Relaxed structures from a DFT study of these cases:
- MoCl5 adsorbed on a full inhibitor layer of tris(dimethylamino)(methyl)silane (bound by SiMe(NMe2)3 + H* → SiC5H15N2* + C2H7N; 1.4 per nm²) on amorphous SiO2 with 4.1 OH per nm²
- the reaction O-H* + MoCl5 → O-MoCl4* + HCl at a full inhibitor layer of tris(dimethylamino)(methyl)silane (bound by SiMe(NMe2)3 + H* → SiC5H15N2* + C2H7N; 1.4 per nm²) on amorphous SiO2 with 4.1 OH per nm²
- the reaction O-[C5H15N2Si]* + MoCl5 → O-MoCl4* + [C5H15N2Si]Cl at a full inhibitor layer of tris(dimethylamino)(methyl)silane (bound by SiMe(NMe2)3 + H* → SiC5H15N2* + C2H7N; 1.4 per nm²) on amorphous SiO2 with 4.1 OH per nm²
- MoCl5 adsorbed on a full inhibitor layer of tris(dimethylamino)(methyl)silane (bound by SiMe(NMe2)3 + H* → SiC5H15N2* + C2H7N; 1.4 per nm²), less one molecule per cell, on amorphous SiO2 with 4.1 OH per nm²
- the reaction O-H* + MoCl5 → O-MoCl4* + HCl at a full inhibitor layer of tris(dimethylamino)(methyl)silane (bound by SiMe(NMe2)3 + H* → SiC5H15N2* + C2H7N; 1.4 per nm²), less one molecule per cell, on amorphous SiO2 with 4.1 OH per nm²
- the reaction O-[C5H15N2Si]* + MoCl5 → O-MoCl4* + [C5H15N2Si]Cl at a full inhibitor layer of tris(dimethylamino)(methyl)silane (bound by SiMe(NMe2)3 + H* → SiC5H15N2* + C2H7N; 1.4 per nm²), less one molecule per cell, on amorphous SiO2 with 4.1 OH per nm²

They can include metastable forms and reference structures, such as a clean host or a free molecule. Learned potentials proposed many of the starting structures, and made any amorphous part.

A slab (C10Cl5H40MoN4O60Si31, net moment 1 μB), relaxed in r2SCAN+rVV10 with the first 34 atoms held:
151
Lattice="12.0481 0 0 -0.1842 12.0409 0 0 0 30" pbc="T T F"
H 6.495 8.504 6
H 1.397 2.37 6.221
H 5.891 4.253 6.189
H 11.44 11.547 6.235
O 0.269 11.591 6.618
O 0.771 2.226 6.933
O 8.161 3.645 7.092
H 10.633 4.226 7.212
Si 6.606 3.958 7.436
Si 6.571 8.685 7.449
Si 0.771 0.764 7.654
O 7.192 10.182 7.744
H 2.94 4.14 7.884
Si 9.444 3.98 8.027
O 5.941 2.668 8.148
O 7.549 7.546 8.092
O 5.076 8.57 8.086
O 2.237 0.405 8.21
O 6.488 5.182 8.481
O 9.145 0.083 8.704
O 11.695 0.874 8.784
O 9.067 5.368 8.81
O 3.884 10.753 8.875
O 9.703 2.679 8.951
Si 7.654 6.183 8.968
Si 7.948 10.878 9.001
Si 3.326 0.06 9.346
Si 10.2 1.178 9.301
Si 4.285 9.267 9.312
O 8.806 9.659 9.647
O 2.968 8.441 9.835
O 6.863 11.426 10.101
O 5.329 9.28 10.562
O 2.308 11.819 10.685
Si 3.028 4.293 9.32
O 3.061 5.89 9.436
O 4.473 1.159 9.66
Si 5.364 2.509 9.66
O 4.384 3.736 9.997
O 1.804 3.588 10.115
O 7.336 6.407 10.546
Si 2.858 7.011 10.547
O 6.545 2.621 10.772
O 10.347 1.103 10.904
O 1.397 6.754 11.2
Si 9.177 9.49 11.222
O 11.749 3.273 11.538
O 10.637 10.066 11.52
Si 1.317 3.305 11.635
O 4.126 7.03 11.575
O 9.049 3.192 11.744
O 9.023 7.963 11.689
Si 7.089 11.493 11.718
Si 10.459 2.378 11.908
Si 4.974 8.392 11.913
O 7.952 0.869 12.048
Si 7.619 2.445 11.969
Si 7.698 7.075 11.971
Si 1.978 0.279 12.125
O 8.121 10.331 12.102
O 1.973 1.914 12.188
O 0.287 11.838 12.349
O 6.409 7.942 12.507
O 1.754 4.567 12.589
Si 1.159 6.093 12.666
O 5.84 11.356 12.75
Si 11.372 10.647 12.835
O 4.007 9.237 12.893
O 11.697 6.047 13.246
O 8.056 6.063 13.181
O 2.691 11.576 13.254
O 10.703 1.886 13.416
O 0.171 9.386 13.384
O 7.098 2.834 13.453
O 1.89 7.192 13.633
H 4.133 6.116 13.928
O 10.354 11.317 13.915
Si 3.316 10.248 13.958
H 5.552 5.081 14.202
Si 1.062 8.43 14.335
Si 5.879 11.39 14.4
Si 10.259 0.774 14.507
H 3.917 4.501 14.589
C 4.582 5.375 14.598
Si 8.434 6.535 14.706
H 7.832 8.815 14.678
O 8.703 1.067 14.822
H 2.867 1.895 14.753
Si 7.345 1.961 14.822
H 1.278 2.688 14.8
O 6.153 0.867 14.939
Si 11.472 6.181 14.884
O 8.498 8.128 14.854
O 2.236 9.429 14.868
O 7.101 10.454 14.903
O 4.48 10.777 14.933
O 9.895 6.003 15.147
O 0.024 7.663 15.324
C 2.128 2.37 15.405
O 0.293 5.079 15.646
O 7.382 5.792 15.708
H 7.54 10.683 15.747
O 11.118 0.992 15.835
H 2.589 3.281 15.822
H 7.447 3.903 15.931
N 4.708 5.902 15.937
O 7.3 2.957 16.081
H -0.011 4.259 16.147
H 3.074 7.226 16.097
H 3.477 0.331 16.415
N 1.714 1.458 16.447
H 2.694 5.537 16.427
H 6.063 8.605 16.548
C 3.464 6.308 16.554
Si 6.189 6.168 16.784
Si 0.095 1.457 17.009
H 9.666 2.886 16.973
C 2.826 0.836 17.133
H 4.874 3.711 17.31
C 6.353 7.92 17.349
N 11.731 3.129 17.36
H 10.143 4.514 17.481
C 10.325 3.445 17.636
H 3.604 6.492 17.621
H 7.381 8.167 17.626
Cl 8.595 10.921 17.627
H 3.446 1.577 17.663
H 2.483 0.103 17.86
Cl 5.421 11.364 17.981
H 1.601 3.522 18.145
N 6.221 5.096 18.122
H 5.713 8.122 18.21
H -0.071 11.352 18.226
C 5.37 3.93 18.255
H 0.433 4.836 18.341
C 0.556 3.749 18.365
C 11.969 0.356 18.478
H 5.963 3.055 18.542
H 10.055 3.201 18.67
H 10.942 0.41 18.846
H 4.603 4.087 19.026
H 7.645 6.242 19.164
H 0.591 0.643 19.291
C 7 5.376 19.312
H 0.327 3.401 19.38
Mo 7.118 11.443 19.448
H 7.632 4.513 19.559
Cl 8.377 1.349 19.763
H 6.357 5.572 20.18
Cl 7.749 9.529 20.443
Cl 5.641 11.923 21.17

A slab (C10Cl5H40MoN4O60Si31, net moment 1 μB), relaxed in r2SCAN+rVV10 with the first 34 atoms held:
151
Lattice="12.0481 0 0 -0.1842 12.0409 0 0 0 30" pbc="T T F"
H 6.495 8.504 6
H 1.397 2.37 6.221
H 5.891 4.253 6.189
H 11.44 11.547 6.235
O 0.269 11.591 6.618
O 0.771 2.226 6.933
O 8.161 3.645 7.092
H 10.633 4.226 7.212
Si 6.606 3.958 7.436
Si 6.571 8.685 7.449
Si 0.771 0.764 7.654
O 7.192 10.182 7.744
H 2.94 4.14 7.884
Si 9.444 3.98 8.027
O 5.941 2.668 8.148
O 7.549 7.546 8.092
O 5.076 8.57 8.086
O 2.237 0.405 8.21
O 6.488 5.182 8.481
O 9.145 0.083 8.704
O 11.695 0.874 8.784
O 9.067 5.368 8.81
O 3.884 10.753 8.875
O 9.703 2.679 8.951
Si 7.654 6.183 8.968
Si 7.948 10.878 9.001
Si 3.326 0.06 9.346
Si 10.2 1.178 9.301
Si 4.285 9.267 9.312
O 8.806 9.659 9.647
O 2.968 8.441 9.835
O 6.863 11.426 10.101
O 5.329 9.28 10.562
O 2.308 11.819 10.685
Si 3.027 4.293 9.32
O 3.058 5.89 9.437
O 4.473 1.159 9.659
Si 5.364 2.509 9.661
O 4.385 3.738 9.996
O 1.806 3.584 10.116
O 7.336 6.407 10.547
Si 2.857 7.012 10.548
O 6.544 2.622 10.775
O 10.346 1.097 10.904
O 1.395 6.755 11.201
Si 9.177 9.491 11.222
O 11.751 3.265 11.538
O 10.64 10.06 11.52
Si 1.319 3.301 11.636
O 4.125 7.033 11.575
O 9.055 3.192 11.725
O 9.021 7.966 11.693
Si 7.087 11.494 11.718
Si 10.459 2.373 11.905
Si 4.972 8.395 11.915
Si 7.626 2.449 11.965
Si 7.695 7.077 11.971
Si 1.977 0.276 12.126
O 7.946 0.87 12.055
O 8.123 10.336 12.101
O 1.975 1.912 12.19
O 0.284 11.838 12.345
O 6.408 7.945 12.508
O 1.749 4.566 12.588
Si 1.154 6.092 12.665
O 5.83 11.349 12.737
Si 11.376 10.642 12.833
O 4.007 9.235 12.9
O 8.05 6.067 13.184
O 11.689 6.05 13.241
O 2.685 11.568 13.254
O 10.687 1.884 13.418
O 0.174 9.383 13.385
O 7.136 2.853 13.455
O 1.888 7.186 13.635
H 4.179 6.101 13.874
O 10.356 11.309 13.915
Si 3.313 10.246 13.965
H 5.553 5.02 14.181
Si 1.061 8.424 14.339
Si 5.865 11.405 14.388
Si 10.266 0.766 14.51
H 3.89 4.489 14.513
C 4.581 5.34 14.551
Si 8.421 6.528 14.713
H 7.806 8.799 14.668
O 8.708 1.042 14.844
H 2.934 1.876 14.772
Si 7.363 1.962 14.817
H 1.36 2.696 14.822
O 6.148 0.892 14.89
Si 11.464 6.174 14.88
O 8.468 8.121 14.885
O 2.234 9.423 14.873
O 7.092 10.468 14.884
O 4.475 10.789 14.935
O 9.886 6.006 15.15
O 0.019 7.655 15.324
C 2.196 2.347 15.43
O 0.279 5.061 15.629
O 7.368 5.773 15.707
H 7.523 10.696 15.724
O 11.138 0.975 15.834
H 2.67 3.238 15.874
H 7.458 3.908 15.912
N 4.685 5.853 15.899
O 7.345 2.959 16.074
H -0.016 4.243 16.143
H 3.099 7.232 16.092
H 2.643 5.54 16.301
N 1.753 1.415 16.444
H 3.562 0.355 16.478
C 3.434 6.271 16.5
H 6.092 8.563 16.546
Si 6.147 6.12 16.762
Si 0.135 1.44 16.995
H 9.691 2.858 16.969
C 2.853 0.811 17.173
H 4.861 3.634 17.238
N 11.757 3.115 17.342
C 6.281 7.863 17.363
Cl 8.904 10.545 17.549
H 10.146 4.459 17.565
H 3.545 6.381 17.581
C 10.349 3.386 17.657
H 7.28 8.077 17.748
H 3.413 1.553 17.764
H 2.499 0.036 17.85
Cl 5.964 11.839 17.951
H 1.632 3.527 18.104
N 6.179 5.023 18.087
C 5.372 3.825 18.181
H 5.562 8.074 18.157
C 0.588 3.736 18.343
H 0.448 4.82 18.334
H -0.109 11.356 18.272
H 5.996 2.953 18.415
C 11.994 0.377 18.49
H 10.096 3.079 18.68
H 10.994 0.495 18.909
H 4.617 3.925 18.974
H 7.558 6.184 19.173
H 0.657 0.651 19.272
C 6.96 5.279 19.279
H 0.379 3.371 19.356
Mo 7.737 11.243 19.375
H 7.639 4.437 19.471
Cl 8.157 1.339 20.01
H 6.319 5.392 20.163
Cl 6.368 9.859 20.497
Cl 9.519 10.564 20.716

A slab (C10Cl5H40MoN4O60Si31, net moment 1 μB), relaxed in r2SCAN+rVV10 with the first 34 atoms held:
151
Lattice="12.0481 0 0 -0.1842 12.0409 0 0 0 30" pbc="T T F"
H 6.495 8.504 6
H 1.397 2.37 6.221
H 5.891 4.253 6.189
H 11.44 11.547 6.235
O 0.269 11.591 6.618
O 0.771 2.226 6.933
O 8.161 3.645 7.092
H 10.633 4.226 7.212
Si 6.606 3.958 7.436
Si 6.571 8.685 7.449
Si 0.771 0.764 7.654
O 7.192 10.182 7.744
H 2.94 4.14 7.884
Si 9.444 3.98 8.027
O 5.941 2.668 8.148
O 7.549 7.546 8.092
O 5.076 8.57 8.086
O 2.237 0.405 8.21
O 6.488 5.182 8.481
O 9.145 0.083 8.704
O 11.695 0.874 8.784
O 9.067 5.368 8.81
O 3.884 10.753 8.875
O 9.703 2.679 8.951
Si 7.654 6.183 8.968
Si 7.948 10.878 9.001
Si 3.326 0.06 9.346
Si 10.2 1.178 9.301
Si 4.285 9.267 9.312
O 8.806 9.659 9.647
O 2.968 8.441 9.835
O 6.863 11.426 10.101
O 5.329 9.28 10.562
O 2.308 11.819 10.685
Si 3.027 4.295 9.326
O 3.046 5.89 9.462
O 4.471 1.159 9.66
Si 5.365 2.507 9.658
O 4.387 3.737 9.997
O 1.809 3.586 10.13
O 7.325 6.377 10.55
Si 2.857 7.019 10.57
O 6.56 2.608 10.752
O 10.368 1.11 10.903
Si 9.193 9.479 11.213
O 1.407 6.764 11.254
O 10.655 10.043 11.524
O 11.755 3.286 11.563
O 4.127 7.042 11.595
O 9.038 7.939 11.607
Si 1.324 3.308 11.652
Si 7.111 11.49 11.715
O 9.056 3.189 11.759
Si 10.469 2.378 11.916
Si 4.989 8.397 11.919
O 7.988 0.861 12.023
Si 7.625 2.433 11.955
Si 7.716 7.072 11.956
Si 1.983 0.273 12.128
O 8.133 10.317 12.1
O 1.968 1.909 12.199
O 0.302 11.811 12.372
O 6.428 7.944 12.494
O 1.772 4.561 12.615
Si 1.191 6.093 12.721
Si 11.382 10.615 12.846
O 5.87 11.376 12.76
O 4.045 9.254 12.915
O 8.112 6.126 13.206
O 11.739 6.041 13.335
O 2.717 11.586 13.251
O 10.718 1.866 13.42
O 7.059 2.806 13.42
O 0.182 9.359 13.408
O 1.937 7.186 13.685
O 10.343 11.296 13.903
Si 3.339 10.265 13.969
H 5.378 5.144 14.11
Si 1.099 8.431 14.369
Si 5.886 11.414 14.405
Si 10.23 0.75 14.486
O 8.848 8.359 14.503
H 8.171 9.056 14.459
H 4.658 3.6 14.564
Si 8.533 6.787 14.656
O 8.682 1.073 14.793
Si 7.341 1.986 14.815
H 1.163 2.323 14.764
H 3.749 5.098 14.834
H 2.825 1.71 14.871
C 4.75 4.65 14.855
O 2.255 9.458 14.882
O 7.106 10.468 14.905
O 6.14 0.889 14.954
Si 11.488 6.211 14.966
O 4.485 10.819 14.955
H 4.545 7.593 15.103
O 9.9 6.113 15.211
C 2.005 2.158 15.44
O 0.085 7.677 15.39
O 7.356 6.466 15.699
H 2.331 3.146 15.791
O 0.264 5.107 15.783
O 11.038 0.938 15.854
H 7.261 10.366 15.861
O 7.389 3.017 16.034
H 6.68 3.739 16.074
H -0.047 4.259 16.191
N 5.369 4.751 16.185
C 4.776 7.648 16.171
H 5.153 8.648 16.384
H 3.426 0.236 16.546
N 1.614 1.282 16.527
Si 6.003 6.338 16.571
H 3.831 7.516 16.704
H 4.512 2.991 16.925
H 9.639 2.983 16.938
Si -0.018 1.338 17.067
C 2.694 0.647 17.246
C 4.583 4.048 17.197
H 3.564 4.45 17.285
N 11.692 3.01 17.449
C 10.3 3.393 17.7
H 10.216 4.483 17.663
H 8.071 5.076 17.82
H 3.229 1.342 17.911
Cl 7.626 9.498 17.869
H 2.13 11.875 17.862
Cl 7.818 0.696 18.141
H 5.072 4.114 18.169
N 6.441 6.317 18.242
H 11.769 11.191 18.198
H 1.563 3.273 18.283
H 0.49 4.672 18.426
C 11.767 0.187 18.486
C 0.531 3.58 18.468
Cl 4.553 10.383 18.617
H 9.947 3.06 18.687
C 7.582 5.543 18.674
H 10.725 0.248 18.809
H 4.848 7.49 18.923
H 8.309 6.183 19.19
H 0.351 0.423 19.345
C 5.678 6.905 19.314
Mo 6.571 11.12 19.27
H 7.277 4.752 19.374
H 0.252 3.265 19.483
H 6.309 7.57 19.916
H 5.283 6.129 19.984
Cl 5.782 0.667 20.66
Cl 7.594 10.16 21.029

A slab (C10H40N4O60Si31), relaxed in r2SCAN+rVV10 with the first 34 atoms held:
145
Lattice="12.0481 0 0 -0.1842 12.0409 0 0 0 27.5" pbc="T T F"
H 6.495 8.504 6
H 1.397 2.37 6.221
H 5.891 4.253 6.189
H 11.44 11.547 6.235
O 0.269 11.591 6.618
O 0.771 2.226 6.933
O 8.161 3.645 7.092
H 10.633 4.226 7.212
Si 6.606 3.958 7.436
Si 6.571 8.685 7.449
Si 0.771 0.764 7.654
O 7.192 10.182 7.743
H 2.94 4.14 7.884
Si 9.444 3.98 8.027
O 5.941 2.668 8.148
O 7.549 7.546 8.092
O 5.076 8.57 8.086
O 2.237 0.405 8.21
O 6.488 5.182 8.481
O 9.145 0.083 8.704
O 11.695 0.874 8.784
O 9.067 5.368 8.81
O 3.884 10.753 8.875
O 9.703 2.679 8.951
Si 7.654 6.183 8.968
Si 7.948 10.878 9
Si 3.326 0.06 9.347
Si 10.2 1.178 9.301
Si 4.285 9.267 9.312
O 8.806 9.659 9.647
O 2.968 8.441 9.835
O 6.863 11.426 10.101
O 5.329 9.28 10.562
O 2.308 11.819 10.685
Si 3.023 4.294 9.324
O 3.037 5.89 9.447
O 4.47 1.162 9.659
Si 5.362 2.511 9.661
O 4.385 3.742 9.994
O 1.808 3.58 10.128
O 7.333 6.389 10.548
Si 2.857 7.014 10.561
O 6.541 2.615 10.775
O 10.363 1.108 10.905
O 1.408 6.761 11.247
Si 9.185 9.491 11.219
O 10.646 10.062 11.531
O 11.761 3.276 11.567
O 4.135 7.026 11.575
O 9.037 7.955 11.629
O 9.052 3.199 11.717
Si 1.331 3.302 11.653
Si 7.095 11.498 11.711
Si 10.459 2.388 11.903
Si 4.987 8.383 11.911
O 7.969 0.869 12.04
Si 7.628 2.447 11.963
Si 7.719 7.073 11.961
Si 1.99 0.269 12.133
O 8.125 10.334 12.105
O 1.979 1.905 12.199
O 0.304 11.821 12.389
O 6.426 7.94 12.496
O 1.78 4.559 12.608
Si 1.193 6.087 12.712
O 5.833 11.377 12.727
O 4.025 9.228 12.898
Si 11.379 10.625 12.854
O 8.117 6.103 13.189
O 2.726 11.568 13.246
O 11.74 6.029 13.32
O 10.66 1.897 13.423
O 0.166 9.363 13.418
O 7.132 2.834 13.451
O 1.93 7.187 13.674
O 10.336 11.311 13.911
Si 3.336 10.24 13.96
H 5.456 5.021 14.195
Si 1.09 8.424 14.366
Si 5.865 11.424 14.377
Si 10.236 0.772 14.495
O 8.734 8.314 14.573
H 7.991 8.938 14.605
H 4.656 3.52 14.668
Si 8.506 6.716 14.668
O 8.661 0.998 14.829
Si 7.339 1.977 14.835
H 1.24 2.244 14.763
O 6.109 0.907 14.892
H 2.888 1.62 14.905
C 4.786 4.575 14.931
H 3.804 5.061 14.866
O 2.25 9.447 14.878
O 4.508 10.763 14.935
Si 11.491 6.19 14.952
O 7.092 10.526 14.967
H 7.913 11.023 15.071
O 9.905 6.088 15.192
H 4.646 7.594 15.172
O 0.074 7.663 15.381
C 2.062 2.073 15.462
O 7.35 6.31 15.691
H 2.387 3.056 15.821
O 0.276 5.091 15.763
O 11.044 0.968 15.852
O 7.37 2.946 16.097
H 6.647 3.665 16.178
H -0.018 4.238 16.18
C 4.856 7.624 16.244
N 5.366 4.694 16.277
N 1.632 1.183 16.531
H 5.249 8.615 16.475
H 3.478 0.203 16.67
Si 6.044 6.27 16.654
H 3.896 7.508 16.754
H 9.673 2.963 16.982
Si 0.024 1.323 17.06
H 4.393 3.026 17.09
C 2.708 0.62 17.325
C 4.496 4.096 17.286
H 3.491 4.541 17.284
N 11.738 3.002 17.442
C 10.353 3.384 17.722
H 10.259 4.474 17.678
H 8.056 4.926 17.908
H 3.195 1.356 17.982
H 2.149 11.851 17.952
H 1.623 3.268 18.232
H 11.751 11.19 18.222
H 4.932 4.223 18.278
N 6.529 6.309 18.283
C 0.596 3.572 18.441
H 0.552 4.664 18.403
C 11.729 0.189 18.484
H 10.025 3.06 18.721
H 10.673 0.255 18.758
C 7.569 5.415 18.752
H 5.059 7.651 18.939
H 8.335 5.964 19.315
C 5.818 6.984 19.346
H 0.271 0.439 19.368
H 7.169 4.63 19.41
H 0.339 3.255 19.462
H 5.319 6.272 20.02
H 6.503 7.586 19.955

A slab (C10H40N4O60Si31), relaxed in r2SCAN+rVV10 with the first 34 atoms held:
145
Lattice="12.0481 0 0 -0.1842 12.0409 0 0 0 27.5" pbc="T T F"
H 6.495 8.504 6
H 1.397 2.37 6.221
H 5.891 4.253 6.189
H 11.44 11.547 6.235
O 0.269 11.591 6.618
O 0.771 2.226 6.933
O 8.161 3.645 7.092
H 10.633 4.226 7.212
Si 6.606 3.958 7.436
Si 6.571 8.685 7.449
Si 0.771 0.764 7.654
O 7.192 10.182 7.743
H 2.94 4.14 7.884
Si 9.444 3.98 8.027
O 5.941 2.668 8.148
O 7.549 7.546 8.092
O 5.076 8.57 8.086
O 2.237 0.405 8.21
O 6.488 5.182 8.481
O 9.145 0.083 8.704
O 11.695 0.874 8.784
O 9.067 5.368 8.81
O 3.884 10.753 8.875
O 9.703 2.679 8.951
Si 7.654 6.183 8.968
Si 7.948 10.878 9
Si 3.326 0.06 9.347
Si 10.2 1.178 9.301
Si 4.285 9.267 9.312
O 8.806 9.659 9.647
O 2.968 8.441 9.835
O 6.863 11.426 10.101
O 5.329 9.28 10.562
O 2.308 11.819 10.685
Si 3.028 4.292 9.319
O 3.047 5.889 9.433
O 4.471 1.162 9.659
Si 5.362 2.511 9.66
O 4.389 3.744 9.993
O 1.815 3.571 10.117
O 7.343 6.406 10.547
Si 2.855 7.01 10.546
O 6.541 2.619 10.776
O 10.355 1.104 10.903
O 1.395 6.755 11.204
Si 9.166 9.492 11.228
O 11.755 3.276 11.527
O 10.629 10.064 11.533
Si 1.323 3.299 11.638
O 4.128 7.026 11.566
O 9.052 3.207 11.716
O 9.017 7.969 11.701
Si 7.084 11.512 11.71
Si 10.459 2.393 11.889
Si 4.976 8.382 11.91
O 7.974 0.876 12.034
Si 7.629 2.452 11.96
Si 7.698 7.066 11.979
Si 1.987 0.271 12.133
O 8.109 10.344 12.11
O 1.969 1.907 12.201
O 0.296 11.825 12.364
O 6.412 7.94 12.504
O 1.752 4.565 12.586
Si 1.159 6.091 12.669
O 5.82 11.42 12.725
Si 11.378 10.633 12.842
O 4.018 9.236 12.892
O 8.052 6.045 13.181
O 11.694 6.044 13.247
O 2.706 11.564 13.257
O 10.682 1.907 13.404
O 0.163 9.375 13.409
O 7.137 2.829 13.456
O 1.889 7.189 13.634
O 10.349 11.316 13.917
Si 3.328 10.235 13.965
H 5.502 5.233 14.127
H 4.31 6.554 14.144
H 3.777 4.882 14.296
Si 1.067 8.415 14.351
Si 5.871 11.416 14.378
Si 10.284 0.789 14.493
C 4.573 5.581 14.578
Si 8.397 6.491 14.725
O 8.709 0.996 14.819
H 2.961 1.788 14.842
Si 7.378 1.956 14.822
H 7.669 8.691 14.791
H 7.974 10.788 14.782
O 6.164 0.884 14.939
H 1.47 2.741 14.94
Si 11.459 6.164 14.884
O 8.429 8.095 14.867
O 2.244 9.421 14.873
O 7.075 10.461 14.911
O 4.508 10.76 14.935
O 9.881 6.007 15.147
O 0.025 7.642 15.335
C 2.28 2.304 15.526
O 0.261 5.041 15.632
O 7.353 5.741 15.714
O 11.154 1.012 15.808
H 7.417 3.912 15.915
H 2.841 3.131 15.988
N 4.69 5.64 16.025
O 7.428 2.951 16.074
H -0.034 4.237 16.157
H 2.619 5.398 16.336
H 3.166 7.075 16.44
H 5.894 8.517 16.37
N 1.763 1.381 16.524
H 3.521 0.235 16.63
C 3.445 6.033 16.669
Si 6.137 6.105 16.806
Si 0.135 1.43 17.006
H 9.691 2.87 16.994
C 6.249 7.917 17.213
C 2.823 0.754 17.294
N 11.756 3.092 17.389
H 7.26 8.259 17.441
H 4.993 3.654 17.612
H 10.155 4.445 17.637
C 10.35 3.369 17.703
H 3.535 5.94 17.755
H 3.403 1.495 17.865
H 2.418 0.024 17.994
H 1.637 3.508 18.129
H 5.608 8.152 18.066
N 6.269 5.188 18.236
H -0.121 11.294 18.175
C 11.868 0.287 18.429
C 0.595 3.719 18.376
H 0.459 4.804 18.36
C 5.628 3.906 18.46
H 6.366 3.104 18.578
H 10.806 0.318 18.684
H 10.084 3.04 18.717
H 7.625 6.531 19.115
H 0.386 0.559 19.322
C 7.162 5.563 19.312
H 0.394 3.362 19.395
H 5.011 3.938 19.369
H 7.966 4.826 19.441
H 6.625 5.635 20.267

A slab (C10H40N4O60Si31), relaxed in r2SCAN+rVV10 with the first 34 atoms held:
145
Lattice="12.0481 0 0 -0.1842 12.0409 0 0 0 27.5" pbc="T T F"
H 6.495 8.504 6
H 1.397 2.37 6.221
H 5.891 4.253 6.189
H 11.44 11.547 6.235
O 0.269 11.591 6.618
O 0.771 2.226 6.933
O 8.161 3.645 7.092
H 10.633 4.226 7.212
Si 6.606 3.958 7.436
Si 6.571 8.685 7.449
Si 0.771 0.764 7.654
O 7.192 10.182 7.743
H 2.94 4.14 7.884
Si 9.444 3.98 8.027
O 5.941 2.668 8.148
O 7.549 7.546 8.092
O 5.076 8.57 8.086
O 2.237 0.405 8.21
O 6.488 5.182 8.481
O 9.145 0.083 8.704
O 11.695 0.874 8.784
O 9.067 5.368 8.81
O 3.884 10.753 8.875
O 9.703 2.679 8.951
Si 7.654 6.183 8.968
Si 7.948 10.878 9
Si 3.326 0.06 9.347
Si 10.2 1.178 9.301
Si 4.285 9.267 9.312
O 8.806 9.659 9.647
O 2.968 8.441 9.835
O 6.863 11.426 10.101
O 5.329 9.28 10.562
O 2.308 11.819 10.685
Si 3.024 4.289 9.323
O 3.04 5.886 9.443
O 4.471 1.16 9.659
Si 5.366 2.508 9.662
O 4.385 3.738 9.996
O 1.804 3.581 10.123
O 7.344 6.405 10.549
Si 2.859 7.012 10.553
O 6.551 2.611 10.769
O 10.349 1.1 10.906
O 1.402 6.767 11.228
Si 9.18 9.501 11.221
O 10.634 10.09 11.535
Si 1.323 3.298 11.647
O 11.755 3.26 11.559
O 4.134 7.021 11.571
O 9.041 7.969 11.67
Si 7.079 11.49 11.717
O 9.049 3.18 11.759
Si 10.459 2.367 11.922
Si 4.978 8.384 11.909
Si 7.613 2.439 11.981
Si 7.712 7.089 11.964
Si 1.994 0.275 12.13
O 7.946 0.86 12.068
O 8.115 10.328 12.105
O 1.992 1.911 12.194
O 0.301 11.839 12.383
O 6.417 7.945 12.5
O 1.76 4.564 12.596
Si 1.172 6.089 12.686
O 5.814 11.335 12.719
O 4.005 9.213 12.895
Si 11.362 10.664 12.856
O 8.09 6.104 13.191
O 2.718 11.556 13.235
O 11.71 6.036 13.281
O 10.703 1.87 13.431
O 7.078 2.843 13.449
O 0.124 9.383 13.427
O 1.893 7.188 13.663
O 10.33 11.324 13.941
Si 3.335 10.239 13.957
H 5.499 5.024 14.069
Si 1.063 8.432 14.347
H 4.521 3.607 14.448
Si 5.886 11.379 14.378
Si 10.219 0.791 14.536
H 1.512 1.182 14.628
H 3.793 5.218 14.553
C 4.714 4.648 14.727
Si 8.463 6.605 14.699
O 8.531 8.251 14.673
H 7.45 9.722 14.657
Si 7.289 1.986 14.84
O 6.113 0.866 14.874
O 8.688 1.157 14.873
Si 11.49 6.171 14.916
O 2.228 9.443 14.862
O 4.495 10.759 14.935
H 4.852 7.695 15.029
H 9.339 8.658 14.999
O 7.148 10.59 14.971
H 2.987 1.94 15.229
H 1.481 2.868 15.172
O 9.905 6.068 15.191
O 0.021 7.67 15.347
C 1.905 1.882 15.373
O 0.28 5.062 15.694
O 7.346 6.101 15.715
O 11.07 0.961 15.883
O 7.196 2.959 16.102
H 6.437 3.626 16.133
N 5.141 4.729 16.131
C 5.015 7.715 16.11
H -0.06 4.265 16.219
H 5.544 8.642 16.343
H 2.084 11.457 16.545
Si 5.964 6.205 16.585
H 4.029 7.757 16.577
N 1.6 1.443 16.731
H 9.558 2.998 16.736
H 3.126 4.708 16.829
H 3.964 3.152 16.888
H 3.488 0.588 17.044
C 4.096 4.229 17.025
C 2.432 0.321 17.146
Si 11.985 1.489 17.127
N 11.563 3.173 17.395
C 10.132 3.467 17.531
H 9.97 4.547 17.464
H 7.54 4.48 18.033
H 4.375 4.41 18.064
H 2.246 0.073 18.191
N 6.318 6.173 18.247
H 1.33 3.559 18.387
H 0.159 4.888 18.431
H 11.609 11.433 18.413
H 9.732 3.125 18.495
C 0.272 3.802 18.486
C 11.607 0.449 18.613
C 7.116 5.106 18.818
H 5.159 7.842 18.767
H 10.552 0.551 18.877
C 5.716 7.034 19.24
H 7.941 5.512 19.416
H 0.153 0.738 19.482
H 11.967 3.471 19.472
H 6.516 4.459 19.475
H 5.024 6.481 19.892
H 6.483 7.485 19.882
